Relaxed structures from a DFT study of an O vacancy near the interface of amorphous HfO2 on amorphous In3GaZn2O8

They can include metastable forms and reference structures, such as a clean host or a free molecule. Learned potentials proposed many of the starting structures, and made any amorphous part.

A reaction's end (Ga10HHf40In30O159Zn20, charge +1), relaxed in r2SCAN:
260
Lattice="11 0 0 0 11 0 0 0 26.6804" pbc="T T T"
O 4.368 5.726 0.34
In 1.733 9.251 0.286
O 5.082 10.986 0.514
Ga 0.845 4.076 0.741
O 3.482 8.249 0.733
O 10.515 5.385 0.914
In 9.629 1.829 0.952
Zn 5.072 1.858 1.073
O 0.412 7.776 1.132
O 7.002 5.286 1.43
Zn 6.913 7.382 1.437
O 7.435 9.646 1.486
O 8.862 7.333 1.597
In 9.632 9.382 1.804
O 0.576 2.612 1.908
O 0.715 10.196 1.928
In 1.865 0.948 2.034
O 1.945 5.032 1.996
In 4.861 9.493 1.969
In 3.664 6.487 2.114
Zn 7.232 0.401 2.292
In 8.883 5.252 2.331
O 3.566 2.155 2.398
Ga 0.74 6.445 2.409
O 9.248 0.399 2.478
O 6.409 2.251 2.518
Zn 5.926 4.103 2.464
O 9.132 3.188 2.752
O 5.389 7.594 2.766
O 3.136 10.398 2.957
Zn 3.025 3.778 3.309
O 2.127 7.316 3.306
O 4.595 5.002 3.478
O 5.798 10.688 3.542
O 10.521 5.886 3.668
Zn 4.284 0.871 3.795
In 1.567 9.224 3.75
O 10.288 9.077 3.9
Zn 7.754 2.412 3.959
In 10.979 3.41 3.963
O 0.7 1.288 4.228
O 7.895 5.616 4.223
In 9.967 0.122 4.514
In 5.773 6.567 4.658
In 9.247 7.362 4.664
O 1.855 3.872 4.827
O 8.022 0.672 4.936
O 7.287 8.075 4.882
In 6.649 9.926 5.322
O 3.515 1.379 5.433
O 9.79 3.66 5.636
O 7.054 3.076 5.658
O 3.864 6.886 5.73
Ga 8.079 4.639 5.834
O 1.876 9.181 5.812
In 1.552 1.337 6.19
In 2.611 5.248 6.21
O 6.306 5.47 6.337
O 4.746 9.707 6.34
O 10.718 0.09 6.506
O 9.892 7.979 6.534
Ga 3.401 8.434 6.594
Ga 4.242 0.425 6.839
Zn 5.481 3.569 6.822
In 7.623 1.417 6.95
Zn 0.312 9.209 6.955
O 7.478 10.343 7.192
O 5.558 1.558 7.388
O 8.799 5.359 7.417
O 0.999 5.573 7.433
O 3.802 4.178 7.48
In 10.548 4.024 7.656
O 2.708 0.378 7.826
O 0.846 2.336 7.915
Ga 9.119 7.11 7.912
O 9.068 2.329 8.072
Zn 6.446 6.043 8.131
O 2.975 8.096 8.405
In 10.334 0.601 8.544
O 7.526 7.594 8.733
O 6.347 4.043 8.752
O 0.524 9.765 8.85
Zn 1.395 6.707 8.962
In 7.027 9.716 9.093
O 10.384 7.044 9.255
Zn 5.392 1.311 9.39
Zn 2.095 2.062 9.372
In 2.628 9.954 9.438
In 4.353 4.45 9.515
O 4.897 10.385 9.589
O 7.259 1.095 9.654
In 8.01 3.337 9.72
O 5.335 6.398 9.738
O 9.081 10.031 9.712
O 10.018 4.262 9.783
O 3.985 2.454 9.886
O 2.687 5.648 10.152
Ga 10.516 8.801 10.246
O 10.43 1.241 10.495
In 3.743 7.388 10.614
O 2.291 0.525 10.726
O 1.315 7.936 10.699
Ga 9.773 5.934 10.75
In 6.976 7.082 11.038
O 7.976 5.274 11.142
O 6.589 9.113 11.139
In 8.537 0.551 11.224
O 1.632 3.017 11.171
O 9.139 7.679 11.312
In 10.579 3.078 11.599
O 3.481 9.161 11.599
Ga 5.093 10.15 11.557
O 8.438 2.664 11.699
Zn 0.739 0.4 11.819
In 3.547 1.952 11.931
In 2.07 4.86 12.031
O 10.817 9.694 12.043
O 4.062 4.077 12.093
O 10.931 5.32 12.093
O 5.419 0.911 12.221
O 5.198 6.824 12.434
In 1.366 8.357 12.757
Zn 8.075 4.218 12.857
O 8.072 10.702 13.037
O 10.8 1.522 13.127
In 9.107 8.794 13.089
Ga 4.977 5.168 13.214
O 2.222 6.49 13.434
O 2.591 1.009 13.559
O 5.162 9.889 13.663
O 6.454 4.272 13.814
H 9.409 4.273 13.751
O 1.234 3.929 13.907
O 10.666 7.575 13.88
O 7.594 7.659 13.906
Zn 5.731 8.054 13.899
Hf 6.341 0.44 14.191
Hf 0.081 5.657 14.273
Zn 3.348 10.385 14.332
Zn 9.748 0.75 14.63
Hf 1.176 2.069 14.653
O 2.219 8.79 14.699
O 4.257 5.304 14.958
O 5.189 1.963 15.064
O 8.057 0.481 15.386
Hf 3.065 6.971 15.364
O 0.441 10.982 15.389
Zn 8.036 6.715 15.469
O 10.395 2.497 15.582
O 9.632 5.613 15.687
O 4.846 7.977 15.651
Hf 5.755 3.933 15.755
O 1.35 5.985 15.943
O 2.432 2.402 16.217
O 5.835 10.784 16.161
O 3.087 10.746 16.29
O 7.445 2.845 16.371
O 6.799 5.496 16.443
Hf 9.244 3.802 16.549
Hf 1.338 9.778 16.634
Hf 4.322 1.232 16.832
O 7.634 7.968 16.994
Hf 5.782 8.945 17.166
Hf 7.763 0.925 17.308
O 4.617 3.431 17.343
O 2.53 7.825 17.339
O 10.768 8.223 17.359
O 0.137 4.184 17.617
O 9.463 10.707 17.665
Hf 2.014 3.336 17.91
Hf 0.832 6.538 17.861
O 9.244 2.138 18.202
O 8.655 4.739 18.235
O 5.923 1.294 18.297
Hf 9.022 8.81 18.321
Hf 7.045 6.047 18.383
O 5.326 7.413 18.447
O 4.489 9.911 18.516
O 7.209 10.039 18.495
O 1.267 10.685 18.456
O 3.344 1.882 18.665
O 2.246 5.167 18.798
O 0.878 2.16 19.108
Hf 10.481 0.578 19.221
Hf 5.217 3.004 19.448
O 5.979 4.814 19.375
Hf 3.642 8.164 19.409
Hf 10.081 3.715 19.47
O 8.345 7.221 19.496
O 10.71 5.888 19.565
O 1.503 7.685 19.716
O 10.034 9.474 19.971
Hf 5.903 10.716 20.026
Hf 2.495 0.674 20.087
O 6.821 2.421 20.483
O 4.508 1.043 20.717
O 9.822 1.957 20.693
O 8.724 4.518 20.749
Hf 1.549 5.754 20.732
O 3.631 6.605 20.72
O 2.703 9.705 20.726
O 5.081 9.054 20.907
O 0.623 0.185 20.999
O 0.504 3.983 21.067
O 4.279 3.694 21.152
Hf 9.3 6.369 21.166
Hf 0.694 9.079 21.204
O 7.34 10.655 21.37
O 2.289 1.914 21.717
O 0.124 6.986 21.906
Hf 7.489 3.461 21.978
Hf 0.303 2.12 22.104
O 8.024 7.627 22.099
Hf 4.426 5.49 22.254
O 6.435 5.191 22.393
O 2.276 5.628 22.601
Hf 3.912 9.125 22.607
Hf 4.145 2.142 22.657
Hf 8.204 9.54 22.675
O 1.968 8.567 22.826
O 10.224 9.407 22.789
O 4.199 0.024 23.113
O 8.89 5.401 23.096
O 6.194 2.344 23.237
O 8.91 2.612 23.259
O 4.826 7.369 23.289
O 4.053 4.039 23.641
O 0.605 0.664 23.731
O 0.45 3.239 23.818
Hf 7.274 6.592 23.818
Hf 1.362 6.883 23.873
O 7.281 8.654 24.278
O 8.625 10.929 24.253
Hf 9.743 4.199 24.537
O 3.214 1.822 24.557
Hf 7.526 1.704 24.68
Hf 10.509 10.243 24.705
O 6.138 0.188 24.923
O 10.94 5.904 24.922
O 3.756 9.189 24.86
O 5.764 5.782 24.999
O 2.813 6.308 25.087
Hf 4.131 0.11 25.267
Hf 1.186 1.882 25.283
O 0.594 8.503 25.251
O 8.055 3.512 25.475
O 8.402 6.271 25.513
Hf 3.878 4.303 25.612
Hf 4.504 7.376 25.607
Hf 7.284 9.894 26.094
O 10.852 0.554 26.211
O 10.607 3.116 26.195
O 9.294 9.147 26.224
O 5.313 3.123 26.34
O 2.18 3.502 26.284
Zn 6.775 4.68 26.306
Hf 10.032 7.108 26.367
O 2.394 0.303 26.517
O 7.934 0.964 26.64
O 6.054 8.282 26.573

A reaction's end (Ga10HHf40In30O159Zn20, charge +1), relaxed in r2SCAN:
260
Lattice="11 0 0 0 11 0 0 0 26.6804" pbc="T T T"
O 4.37 5.708 0.334
In 1.754 9.251 0.313
O 5.111 10.953 0.488
Ga 0.836 4.077 0.744
O 3.506 8.235 0.723
O 10.492 5.363 0.87
In 9.62 1.821 0.955
Zn 5.088 1.83 1.073
O 0.445 7.738 1.115
O 6.998 5.266 1.418
Zn 6.919 7.364 1.436
O 8.87 7.324 1.549
O 7.44 9.649 1.484
In 9.641 9.367 1.814
O 0.558 2.605 1.879
O 0.723 10.172 1.926
O 1.941 5.021 2.004
In 4.868 9.484 1.984
In 1.834 0.947 2.116
In 3.68 6.464 2.122
In 8.886 5.253 2.316
Zn 7.261 0.357 2.395
O 3.563 2.147 2.374
Ga 0.764 6.447 2.428
O 9.267 0.383 2.471
O 6.394 2.211 2.528
Zn 5.945 4.08 2.49
O 9.122 3.183 2.716
O 5.408 7.578 2.752
O 3.15 10.391 2.954
Zn 3.032 3.755 3.329
O 2.155 7.309 3.317
O 4.595 4.984 3.481
O 5.802 10.644 3.57
O 10.533 5.855 3.656
Zn 4.327 0.887 3.764
In 1.594 9.218 3.788
Zn 7.778 2.416 3.939
In 10.966 3.42 3.941
O 10.307 9.043 3.896
O 0.725 1.284 4.187
O 7.896 5.609 4.203
In 10.002 0.097 4.517
In 5.787 6.56 4.655
In 9.27 7.347 4.694
O 8.041 0.655 4.904
O 1.851 3.801 4.861
O 7.304 8.051 4.92
O 3.557 1.393 5.403
In 6.672 9.902 5.358
O 7.045 3.076 5.621
O 9.778 3.657 5.624
O 3.897 6.873 5.747
Ga 8.076 4.641 5.822
O 1.921 9.158 5.849
In 1.585 1.457 6.149
In 2.609 5.252 6.182
O 6.311 5.453 6.336
O 4.781 9.701 6.413
O 10.79 0.107 6.495
O 9.91 7.996 6.564
Ga 3.44 8.412 6.619
Ga 4.267 0.441 6.805
Zn 5.475 3.566 6.784
In 7.649 1.433 6.885
Zn 0.347 9.217 6.961
O 7.529 10.368 7.217
O 5.59 1.56 7.392
O 3.774 4.128 7.447
O 8.802 5.36 7.419
O 1 5.58 7.419
In 10.553 4.032 7.63
O 2.749 0.472 7.831
O 0.851 2.358 7.931
Ga 9.128 7.108 7.922
O 9.08 2.324 8.05
Zn 6.461 6.043 8.123
O 2.986 8.099 8.448
In 10.346 0.596 8.508
O 6.349 4.061 8.742
O 7.528 7.59 8.754
O 0.553 9.761 8.886
Zn 1.38 6.673 8.96
In 7.033 9.699 9.085
Zn 2.172 2.083 9.319
O 10.377 7.02 9.287
Zn 5.411 1.325 9.36
In 4.349 4.481 9.442
In 2.671 10.014 9.375
O 4.918 10.4 9.638
O 7.271 1.186 9.742
In 8.02 3.299 9.67
O 5.306 6.433 9.728
O 9.082 10.004 9.727
O 10.013 4.256 9.8
O 4.032 2.493 9.918
O 2.679 5.608 10.176
Ga 10.531 8.773 10.242
O 10.399 1.219 10.477
In 3.679 7.422 10.567
O 2.335 0.541 10.727
Ga 9.74 5.901 10.782
O 1.306 7.838 10.752
In 6.935 7.107 11.007
O 7.908 5.262 11.092
In 8.53 0.497 11.233
O 1.658 3.011 11.184
O 6.641 9.165 11.201
O 9.117 7.629 11.332
In 10.613 3.041 11.528
Ga 5.101 10.159 11.583
Zn 0.735 0.358 11.717
O 3.48 9.162 11.684
O 8.508 2.663 11.812
In 3.586 1.958 11.924
In 2.058 4.846 12.049
O 10.826 9.667 12.038
O 10.783 5.215 12.233
O 5.471 0.929 12.282
O 4.026 4.051 12.253
O 5.18 6.828 12.463
Zn 7.643 4.103 12.605
In 1.416 8.385 12.76
O 10.86 1.471 13.101
In 9.121 8.73 13.087
O 8.206 10.717 13.129
Ga 4.898 5.224 13.301
O 2.202 6.468 13.491
O 2.676 1.008 13.588
O 5.202 9.908 13.707
O 6.434 4.378 13.929
O 10.704 7.608 13.939
O 7.582 7.684 13.943
Zn 5.726 8.066 13.889
O 1.206 3.887 13.982
Hf 6.342 0.481 14.229
Hf 0.18 5.704 14.299
Zn 3.393 10.346 14.343
H 9.898 2.88 14.438
Zn 9.717 0.497 14.451
Hf 1.246 1.964 14.602
O 2.206 8.808 14.732
O 5.185 1.986 15.126
O 4.215 5.333 15.061
O 9.421 5.274 15.196
O 10.174 2.552 15.305
O 0.417 0.063 15.425
O 8.058 0.593 15.408
Zn 7.96 6.64 15.434
Hf 3.058 7.022 15.428
O 4.845 7.999 15.666
Hf 5.678 3.95 15.845
O 1.312 6.049 16.013
O 2.38 2.341 16.232
O 5.847 10.801 16.191
O 3.082 10.732 16.294
O 7.359 2.876 16.492
O 6.79 5.487 16.502
Hf 9.124 3.845 16.64
Hf 1.322 9.809 16.664
Hf 4.303 1.204 16.881
O 7.646 7.952 17.003
Hf 5.796 8.961 17.176
Hf 7.749 0.931 17.33
O 4.492 3.459 17.385
O 2.545 7.886 17.369
O 10.768 8.251 17.364
O 0.115 4.105 17.531
O 9.46 10.737 17.684
Hf 2.035 3.341 17.901
Hf 0.881 6.619 17.94
O 9.261 2.189 18.148
O 8.746 4.929 18.197
O 5.906 1.304 18.323
Hf 9.018 8.833 18.341
Hf 7.031 6.121 18.424
O 5.34 7.444 18.474
O 4.505 9.939 18.512
O 7.212 10.049 18.5
O 1.265 10.711 18.462
O 3.33 1.856 18.68
O 2.229 5.172 18.8
O 0.887 2.191 19.124
Hf 10.488 0.598 19.24
O 6.005 4.802 19.334
Hf 5.21 3.012 19.487
Hf 10.149 3.743 19.475
O 8.354 7.267 19.533
Hf 3.664 8.21 19.463
O 10.746 5.898 19.563
O 1.53 7.709 19.737
O 10.055 9.497 19.966
Hf 5.907 10.746 20.046
Hf 2.491 0.708 20.142
O 6.828 2.437 20.487
O 4.51 1.067 20.739
O 9.822 1.989 20.668
O 8.712 4.526 20.669
O 3.65 6.61 20.719
O 2.702 9.738 20.741
Hf 1.576 5.761 20.764
O 5.079 9.076 20.913
O 0.61 0.205 21.016
O 0.5 4.004 21.081
O 4.264 3.718 21.151
Hf 9.316 6.358 21.186
Hf 0.694 9.1 21.239
O 7.358 10.651 21.361
O 2.277 1.94 21.752
O 0.144 6.989 21.899
Hf 7.535 3.476 21.983
O 8.056 7.618 22.112
Hf 0.273 2.125 22.152
Hf 4.445 5.511 22.284
O 6.45 5.193 22.373
O 2.295 5.639 22.615
Hf 3.921 9.137 22.646
Hf 4.155 2.164 22.683
Hf 8.217 9.537 22.682
O 1.984 8.575 22.83
O 10.242 9.399 22.789
O 8.895 5.352 23.047
O 4.188 0.043 23.115
O 6.219 2.355 23.207
O 8.972 2.597 23.229
O 4.848 7.373 23.276
O 4.074 4.051 23.645
O 0.6 0.675 23.735
O 0.482 3.258 23.824
Hf 7.285 6.588 23.826
Hf 1.378 6.894 23.902
O 8.649 10.928 24.223
O 7.286 8.654 24.266
O 3.237 1.848 24.571
Hf 9.762 4.204 24.551
Hf 7.547 1.686 24.66
Hf 10.517 10.237 24.73
O 3.795 9.185 24.848
O 6.151 0.189 24.893
O 10.953 5.905 24.903
O 5.776 5.778 24.992
O 2.829 6.309 25.084
Hf 4.139 0.116 25.276
Hf 1.197 1.869 25.307
O 0.612 8.502 25.252
O 8.037 3.52 25.411
O 8.438 6.245 25.465
Hf 3.876 4.285 25.623
Hf 4.522 7.368 25.628
Hf 7.279 9.904 26.108
O 10.861 0.536 26.217
O 10.594 3.09 26.17
O 9.292 9.142 26.205
O 5.311 3.1 26.33
O 2.165 3.513 26.277
Zn 6.762 4.642 26.308
Hf 10.043 7.108 26.369
O 2.4 0.291 26.481
O 7.951 0.966 26.595
O 6.089 8.257 26.554

A reaction's end (Ga10HHf40In30O159Zn20, charge +1), relaxed in HSE06:
260
Lattice="11 0 0 0 11 0 0 0 26.6804" pbc="T T T"
O 4.366 5.773 0.339
In 1.727 9.245 0.285
O 5.065 0.009 0.529
Ga 0.838 4.073 0.749
O 3.486 8.282 0.727
O 10.514 5.39 0.918
In 9.645 1.823 0.956
Zn 5.076 1.872 1.098
O 0.416 7.781 1.122
O 7.035 5.305 1.43
Zn 6.915 7.397 1.434
O 7.45 9.667 1.477
O 8.869 7.355 1.582
In 9.632 9.397 1.802
O 0.601 2.591 1.907
O 0.715 10.203 1.922
In 1.893 0.939 1.966
O 1.948 5.056 1.968
In 4.85 9.514 1.97
In 3.669 6.517 2.11
Zn 7.229 0.403 2.312
In 8.901 5.269 2.345
O 3.563 2.151 2.418
Zn 5.941 4.125 2.443
Ga 0.743 6.455 2.402
O 9.25 0.411 2.48
O 6.44 2.274 2.514
O 9.173 3.209 2.766
O 5.384 7.623 2.764
O 3.118 10.402 2.947
Zn 3.027 3.809 3.274
O 2.13 7.345 3.274
O 4.607 5.03 3.449
O 5.777 10.697 3.551
O 10.509 5.953 3.656
In 1.556 9.233 3.738
Zn 4.237 0.859 3.822
O 10.277 9.1 3.896
Zn 7.774 2.427 3.959
In 10.995 3.382 3.987
O 7.907 5.632 4.228
O 0.66 1.306 4.293
In 9.953 0.124 4.52
In 5.766 6.577 4.656
In 9.237 7.386 4.658
O 1.853 3.958 4.772
O 8.015 0.667 4.931
O 7.276 8.087 4.871
In 6.628 9.925 5.32
O 3.469 1.343 5.466
O 9.81 3.695 5.643
O 7.081 3.083 5.664
O 3.848 6.888 5.723
Ga 8.094 4.652 5.833
O 1.862 9.191 5.796
In 1.525 1.238 6.233
In 2.601 5.249 6.21
O 6.314 5.482 6.321
O 4.732 9.706 6.331
O 10.682 0.053 6.524
O 9.891 7.943 6.532
Ga 3.384 8.437 6.585
Zn 5.499 3.579 6.821
Ga 4.238 0.414 6.864
In 7.616 1.414 6.937
Zn 0.301 9.187 6.96
O 7.442 10.353 7.186
O 5.556 1.561 7.373
O 8.791 5.34 7.436
O 3.82 4.207 7.463
O 1.015 5.534 7.462
In 10.553 4.001 7.66
O 2.71 0.338 7.855
O 0.839 2.301 7.917
Ga 9.129 7.084 7.919
O 9.066 2.301 8.058
Zn 6.458 6.03 8.126
O 2.956 8.097 8.391
In 10.315 0.579 8.558
O 7.533 7.59 8.723
O 6.35 4.036 8.761
O 0.511 9.754 8.861
Zn 1.412 6.7 8.976
In 7.032 9.709 9.084
O 10.39 7.032 9.263
Zn 5.396 1.321 9.382
Zn 2.09 2.035 9.383
In 4.346 4.448 9.487
In 2.622 9.918 9.464
O 4.933 10.394 9.569
O 7.265 1.119 9.666
In 8.018 3.32 9.704
O 5.331 6.385 9.73
O 9.069 10.031 9.714
O 10.01 4.242 9.777
O 3.983 2.466 9.889
O 2.706 5.643 10.181
Ga 10.511 8.793 10.252
O 10.42 1.226 10.499
O 2.296 0.505 10.733
Ga 9.775 5.918 10.747
In 3.767 7.355 10.66
O 1.316 7.946 10.714
In 6.978 7.069 11.001
O 7.98 5.279 11.128
O 6.588 9.086 11.119
In 8.528 0.556 11.223
O 1.623 3.002 11.172
O 9.136 7.67 11.302
O 3.516 9.152 11.546
Ga 5.112 10.149 11.528
In 10.578 3.064 11.593
O 8.449 2.667 11.684
Zn 0.731 0.388 11.819
In 3.547 1.94 11.925
In 2.07 4.831 12.04
O 4.043 4.051 12.131
O 10.942 5.306 12.078
O 10.806 9.678 12.051
O 5.412 0.898 12.213
O 5.207 6.798 12.429
Zn 8.061 4.213 12.838
In 1.317 8.316 12.768
O 8.06 10.691 13.017
O 10.808 1.522 13.13
In 9.086 8.78 13.07
Ga 4.97 5.151 13.224
O 2.219 6.476 13.427
O 2.601 1.013 13.555
H 9.432 4.269 13.711
O 5.162 9.886 13.658
O 6.456 4.27 13.82
O 1.235 3.923 13.908
O 10.636 7.547 13.868
O 7.595 7.686 13.941
Zn 5.73 8.049 13.889
Hf 6.342 0.429 14.185
Hf 0.07 5.631 14.264
Zn 3.344 10.375 14.324
Zn 9.76 0.76 14.648
Hf 1.186 2.058 14.65
O 2.206 8.782 14.676
O 4.26 5.304 14.965
O 5.202 1.953 15.069
O 8.056 0.483 15.374
Hf 3.052 6.967 15.357
O 0.456 10.99 15.4
Zn 8.041 6.711 15.483
O 10.405 2.504 15.576
O 4.832 7.975 15.645
O 9.617 5.577 15.669
Hf 5.763 3.929 15.759
O 1.335 5.988 15.938
O 2.433 2.397 16.223
O 5.848 10.784 16.17
O 3.097 10.74 16.287
O 7.449 2.838 16.378
O 6.796 5.489 16.454
Hf 9.25 3.783 16.566
Hf 1.352 9.779 16.64
Hf 4.327 1.236 16.833
O 7.628 7.956 17.015
Hf 5.775 8.935 17.163
Hf 7.753 0.913 17.299
O 4.629 3.41 17.34
O 2.513 7.829 17.319
O 10.76 8.222 17.368
O 0.135 4.176 17.627
O 9.447 10.707 17.674
Hf 2.007 3.331 17.912
Hf 0.837 6.545 17.86
O 9.249 2.133 18.199
O 8.663 4.744 18.238
O 5.924 1.285 18.308
Hf 9.017 8.81 18.33
Hf 7.048 6.043 18.388
O 5.324 7.411 18.449
O 4.491 9.896 18.518
O 7.199 10.03 18.492
O 1.264 10.689 18.454
O 3.346 1.888 18.669
O 2.24 5.164 18.792
O 0.883 2.155 19.115
Hf 10.48 0.58 19.22
O 5.977 4.806 19.364
Hf 3.657 8.159 19.432
Hf 5.221 2.998 19.457
Hf 10.082 3.715 19.476
O 8.348 7.219 19.505
O 10.719 5.89 19.569
O 1.518 7.682 19.716
O 10.039 9.481 19.97
Hf 5.893 10.706 20.019
Hf 2.491 0.68 20.088
O 6.818 2.43 20.499
O 4.505 1.038 20.716
O 9.832 1.958 20.69
Hf 1.553 5.756 20.73
O 3.63 6.588 20.724
O 2.697 9.71 20.729
O 8.724 4.519 20.75
O 5.063 9.043 20.907
O 0.626 0.19 20.994
O 0.505 3.985 21.064
O 4.296 3.693 21.171
Hf 9.307 6.366 21.165
Hf 0.697 9.084 21.202
O 7.327 10.629 21.361
O 2.294 1.916 21.72
O 0.133 6.991 21.902
Hf 7.481 3.477 21.987
Hf 0.309 2.125 22.099
O 8.042 7.625 22.108
Hf 4.419 5.491 22.274
O 6.432 5.208 22.401
O 2.273 5.63 22.603
Hf 3.906 9.136 22.615
Hf 4.151 2.144 22.664
Hf 8.209 9.539 22.671
O 1.968 8.571 22.825
O 10.229 9.412 22.787
O 4.213 0.032 23.121
O 8.888 5.395 23.089
O 6.198 2.351 23.248
O 8.902 2.624 23.262
O 4.815 7.381 23.288
O 0.601 0.676 23.724
O 4.055 4.039 23.659
O 0.434 3.242 23.82
Hf 7.282 6.596 23.817
Hf 1.363 6.89 23.87
O 8.629 10.925 24.244
O 7.293 8.656 24.274
Hf 9.733 4.215 24.547
O 3.21 1.814 24.561
Hf 7.542 1.705 24.673
Hf 10.517 10.25 24.7
O 6.145 0.2 24.943
O 10.944 5.915 24.922
O 3.758 9.203 24.852
O 5.766 5.807 25.002
O 2.822 6.322 25.08
O 0.604 8.515 25.249
Hf 4.137 0.117 25.274
Hf 1.181 1.899 25.27
O 8.044 3.517 25.465
O 8.42 6.258 25.498
Hf 3.862 4.343 25.624
Hf 4.511 7.4 25.607
Hf 7.306 9.904 26.09
O 10.861 0.566 26.198
O 10.599 3.122 26.204
O 9.309 9.155 26.219
O 2.169 3.514 26.276
Zn 6.773 4.69 26.307
O 5.28 3.183 26.402
Hf 10.032 7.114 26.375
O 2.392 0.294 26.519
O 7.965 0.972 26.624
O 6.061 8.307 26.568
